Relaxed point defects in LaVO4 (I41/amd)

Each is one defect in a periodic cell, named by the atoms that it adds and removes. Nearby atoms may have rearranged, and its site needn't be the most stable one. Unless it was free, the lattice is the bulk crystal's, which may come from another functional.

Mn in place of one V atom (La8MnO32V7, charge +2), relaxed in HSE06:
48
Lattice="0 7.467 -6.5432 7.467 0 -6.5432 -7.467 0 -6.5432" pbc="T T T"
O -1.302 5.612 -16.652
O 1.302 5.61 -16.652
V -0.001 5.616 -15.553
O -3.74 6.923 -14.996
O 3.739 6.923 -14.995
O 0 6.98 -14.498
O -0.001 4.306 -14.427
La -0.001 1.867 -13.996
V -3.734 5.599 -13.907
V 3.733 5.599 -13.906
O -5.058 5.593 -12.819
O -2.41 5.605 -12.818
O 2.408 5.605 -12.818
O 5.057 5.593 -12.818
La -0.001 5.703 -12.302
O 0.002 0.598 -11.577
O -0.004 3.134 -11.582
O -3.724 3.168 -11.158
O 3.719 3.168 -11.158
Mn -0.001 1.867 -10.632
La -3.734 5.599 -10.634
La 3.733 5.599 -10.635
O -1.303 5.59 -10.109
O 1.301 5.587 -10.108
O -1.268 1.867 -9.685
O 1.267 1.871 -9.686
La -3.837 1.865 -8.965
La 3.835 1.865 -8.965
V -0.001 5.585 -9.01
O -3.74 4.274 -8.451
O 3.74 4.274 -8.451
O -0.002 4.222 -7.954
O -0.001 6.895 -7.885
La 0 1.867 -7.272
O -5.113 1.864 -6.77
O -2.441 1.865 -6.838
O 2.44 1.865 -6.839
O 5.111 1.865 -6.769
La -0.001 5.497 -5.759
V -3.75 1.865 -5.713
V 3.748 1.865 -5.713
O 0 0.567 -5.192
O -0.001 3.165 -5.193
O -3.746 0.563 -4.614
O 3.746 0.563 -4.614
V -0.001 1.866 -4.092
O -1.299 1.867 -2.991
O 1.298 1.867 -2.99

Mn in place of one V atom (La8MnO32V7, charge +1, atomic moments summing to 1 μB), relaxed in HSE06:
48
Lattice="0 7.467 -6.5432 7.467 0 -6.5432 -7.467 0 -6.5432" pbc="T T T"
O -1.311 5.59 -16.631
O 1.309 5.595 -16.631
V -0.002 5.601 -15.536
O -3.733 6.921 -14.997
O 3.732 6.92 -14.997
O -0.006 6.944 -14.466
O 0.001 4.292 -14.421
La -0.001 1.867 -13.941
V -3.734 5.599 -13.907
V 3.733 5.599 -13.907
O -5.055 5.6 -12.817
O -2.414 5.599 -12.816
O 2.412 5.598 -12.817
O 5.054 5.601 -12.817
La -0.001 5.656 -12.273
O 0.016 0.582 -11.631
O -0.018 3.15 -11.633
O -3.739 3.175 -11.178
O 3.74 3.176 -11.178
Mn -0.001 1.866 -10.633
La -3.734 5.599 -10.634
La 3.733 5.599 -10.635
O -1.31 5.604 -10.089
O 1.309 5.608 -10.087
O -1.285 1.881 -9.634
O 1.283 1.853 -9.634
La -3.791 1.866 -8.994
La 3.79 1.866 -8.993
V 0 5.599 -8.993
O -3.732 4.278 -8.453
O 3.733 4.278 -8.453
O 0.003 4.258 -7.921
O -0.003 6.909 -7.879
La -0.001 1.867 -7.328
O -5.077 1.87 -6.801
O -2.427 1.863 -6.843
O 2.425 1.867 -6.845
O 5.076 1.861 -6.8
V -3.737 1.866 -5.729
V 3.734 1.865 -5.73
La -0.001 5.543 -5.729
O 0 0.558 -5.189
O 0 3.172 -5.19
O -3.731 0.556 -4.634
O 3.724 0.555 -4.635
V -0.001 1.866 -4.092
O -1.308 1.866 -2.994
O 1.306 1.867 -2.993

Mn in place of one V atom (La8MnO32V7, atomic moments summing to 1.9 μB), loosely relaxed in HSE06:
48
Lattice="0 7.467 -6.5432 7.467 0 -6.5432 -7.467 0 -6.5432" pbc="T T T"
O -1.317 5.593 -16.62
O 1.316 5.592 -16.619
V -0.001 5.596 -15.529
O -3.734 6.915 -14.997
O 3.729 6.916 -14.996
O -0.001 4.28 -14.434
O -0.002 6.911 -14.441
La -0.002 1.863 -13.893
V -3.735 5.598 -13.907
V 3.732 5.598 -13.907
O -5.052 5.599 -12.816
O -2.419 5.595 -12.816
O 2.415 5.596 -12.816
O 5.049 5.601 -12.816
La -0.003 5.596 -12.254
O 0.003 0.57 -11.704
O 0.002 3.163 -11.712
O -3.741 3.182 -11.189
O 3.737 3.185 -11.189
Mn 0.001 1.868 -10.635
La -3.733 5.602 -10.632
La 3.735 5.602 -10.635
O -1.318 5.603 -10.078
O 1.317 5.604 -10.077
O -1.296 1.871 -9.563
O 1.296 1.872 -9.557
La -3.725 1.863 -9.01
La 3.729 1.862 -9.016
V -0.001 5.603 -8.987
O -3.732 4.28 -8.453
O 3.73 4.28 -8.454
O 0 4.289 -7.896
O -0.001 6.918 -7.892
La -0.005 1.863 -7.374
O -5.046 1.867 -6.825
O -2.416 1.866 -6.829
O 2.414 1.867 -6.833
O 5.044 1.866 -6.826
V -3.731 1.866 -5.735
V 3.729 1.866 -5.738
La -0.004 5.609 -5.71
O 0.002 0.547 -5.178
O 0.002 3.186 -5.181
O -3.731 0.548 -4.646
O 3.726 0.551 -4.646
V 0 1.866 -4.091
O -1.319 1.868 -3.004
O 1.32 1.868 -3.002

Mn in place of one V atom (La8MnO32V7, charge -1, atomic moments summing to 2.9 μB), loosely relaxed in HSE06:
48
Lattice="0 7.467 -6.5432 7.467 0 -6.5432 -7.467 0 -6.5432" pbc="T T T"
O -1.328 5.631 -16.633
O 1.326 5.631 -16.632
V -0.002 5.615 -15.548
O -3.734 6.914 -14.995
O 3.732 6.913 -14.996
O -0.001 4.281 -14.494
O -0.003 6.89 -14.423
La -0.001 1.869 -13.881
V -3.735 5.599 -13.907
V 3.733 5.599 -13.907
O -5.05 5.602 -12.818
O -2.422 5.597 -12.817
O 2.419 5.596 -12.818
O 5.048 5.6 -12.818
La -0.001 5.519 -12.271
O 0.001 0.576 -11.849
O 0.001 3.158 -11.848
O -3.702 3.192 -11.177
O 3.7 3.191 -11.175
Mn 0 1.866 -10.634
La -3.737 5.599 -10.634
La 3.736 5.602 -10.635
O -1.325 5.566 -10.092
O 1.323 5.567 -10.091
O -1.291 1.868 -9.419
O 1.29 1.869 -9.419
La -3.652 1.864 -9.005
La 3.651 1.864 -8.999
V -0.001 5.585 -9.003
O -3.729 4.283 -8.452
O 3.729 4.284 -8.453
O 0 4.312 -7.875
O -0.003 6.918 -7.949
La 0.001 1.862 -7.385
O -5.022 1.867 -6.846
O -2.417 1.865 -6.773
O 2.414 1.867 -6.773
O 5.023 1.865 -6.844
V -3.749 1.866 -5.719
V 3.748 1.866 -5.72
La -0.002 5.683 -5.713
O 0 0.529 -5.162
O -0.002 3.2 -5.164
O -3.767 0.541 -4.631
O 3.764 0.54 -4.633
V -0.001 1.866 -4.091
O -1.336 1.866 -3.019
O 1.334 1.865 -3.018

Mn in place of one V atom (La8MnO32V7, charge -2, atomic moments summing to 3.8 μB), loosely relaxed in HSE06:
48
Lattice="0 7.467 -6.5432 7.467 0 -6.5432 -7.467 0 -6.5432" pbc="T T T"
O -1.329 5.656 -16.651
O 1.336 5.637 -16.628
V -0.003 5.62 -15.558
O -3.731 6.916 -14.998
O 3.742 6.907 -14.993
O 0.006 4.273 -14.536
O -0.038 6.878 -14.419
La -0.001 1.866 -13.866
V -3.733 5.601 -13.91
V 3.733 5.601 -13.901
O -5.042 5.592 -12.822
O -2.425 5.609 -12.821
O 2.417 5.6 -12.815
O 5.048 5.602 -12.813
La -0.024 5.468 -12.276
O 0.198 0.515 -11.923
O -0.2 3.214 -11.924
O -3.697 3.204 -11.18
O 3.674 3.197 -11.161
Mn -0.001 1.865 -10.632
La -3.734 5.6 -10.639
La 3.732 5.598 -10.633
O 1.329 5.541 -10.106
O -1.338 5.56 -10.086
O 1.349 1.664 -9.342
O -1.352 2.066 -9.343
La 3.603 1.847 -8.991
La -3.606 1.889 -8.988
V 0.001 5.578 -9.015
O 3.733 4.285 -8.454
O -3.743 4.294 -8.45
O -0.008 6.926 -7.995
O 0.035 4.321 -7.875
La -0.001 1.867 -7.401
O 5.01 1.828 -6.846
O -5.013 1.903 -6.847
O -2.408 1.861 -6.729
O 2.407 1.871 -6.73
V -3.756 1.869 -5.708
V 3.753 1.864 -5.707
La 0.024 5.727 -5.736
O -0.002 0.522 -5.156
O 0.001 3.206 -5.156
O -3.773 0.53 -4.637
O 3.789 0.536 -4.615
V -0.001 1.864 -4.091
O -1.342 1.863 -3.026
O 1.341 1.867 -3.026
